Relaxed crystal structures

TaWMo2 (Fm-3m), relaxed in r2SCAN:
{"group": "Fm-3m", "cell": {"a": 6.369}, "sites": [["Ta", "4a", 0, 0, 0], ["W", "4b", 0.5, 0.5, 0.5], ["Mo", "8c", 0.25, 0.25, 0.25]]}

Ta2WMo3 (P4mm), relaxed in r2SCAN:
{"group": "P4mm", "cell": {"a": 3.189, "c": 9.638}, "sites": [["Ta", "1a", 0, 0, 0], ["Mo", "1b", 0.5, 0.5, 0.17], ["Mo", "1a", 0, 0, 0.3285], ["Ta", "1b", 0.5, 0.5, 0.4992], ["Mo", "1a", 0, 0, 0.6692], ["W", "1b", 0.5, 0.5, 0.828]]}

Ta3Mo4Re (P4/mmm), relaxed in r2SCAN:
{"group": "P4/mmm", "cell": {"a": 3.185, "c": 12.844}, "sites": [["Re", "1a", 0, 0, 0], ["Ta", "2h", 0.5, 0.5, 0.1234], ["Mo", "2g", 0, 0, 0.253], ["Mo", "2h", 0.5, 0.5, 0.3711], ["Ta", "1b", 0, 0, 0.5]]}

NbMo2 (I4/mmm), relaxed in r2SCAN:
{"group": "I4/mmm", "cell": {"a": 3.193, "c": 9.635}, "sites": [["Nb", "2a", 0, 0, 0], ["Mo", "4e", 0, 0, 0.3293]]}

Ta2WMo3 (P-3m1), relaxed in r2SCAN:
{"group": "P-3m1", "cell": {"a": 4.518, "c": 5.537}, "sites": [["W", "1a", 0, 0, 0], ["Ta", "2d", "1/3", "2/3", 0.3338], ["Mo", "1b", 0, 0, 0.5], ["Mo", "2d", "1/3", "2/3", 0.8364]]}

Ta2WMo3 (Amm2), relaxed in r2SCAN:
{"group": "Amm2", "cell": {"a": 4.51, "b": 4.511, "c": 9.64}, "sites": [["Ta", "2a", 0, 0, 0.0006], ["Ta", "2b", 0.5, 0, 0.5], ["W", "2a", 0, 0, 0.3282], ["Mo", "2b", 0.5, 0, 0.8296], ["Mo", "2b", 0.5, 0, 0.1707], ["Mo", "2a", 0, 0, 0.6701]]}
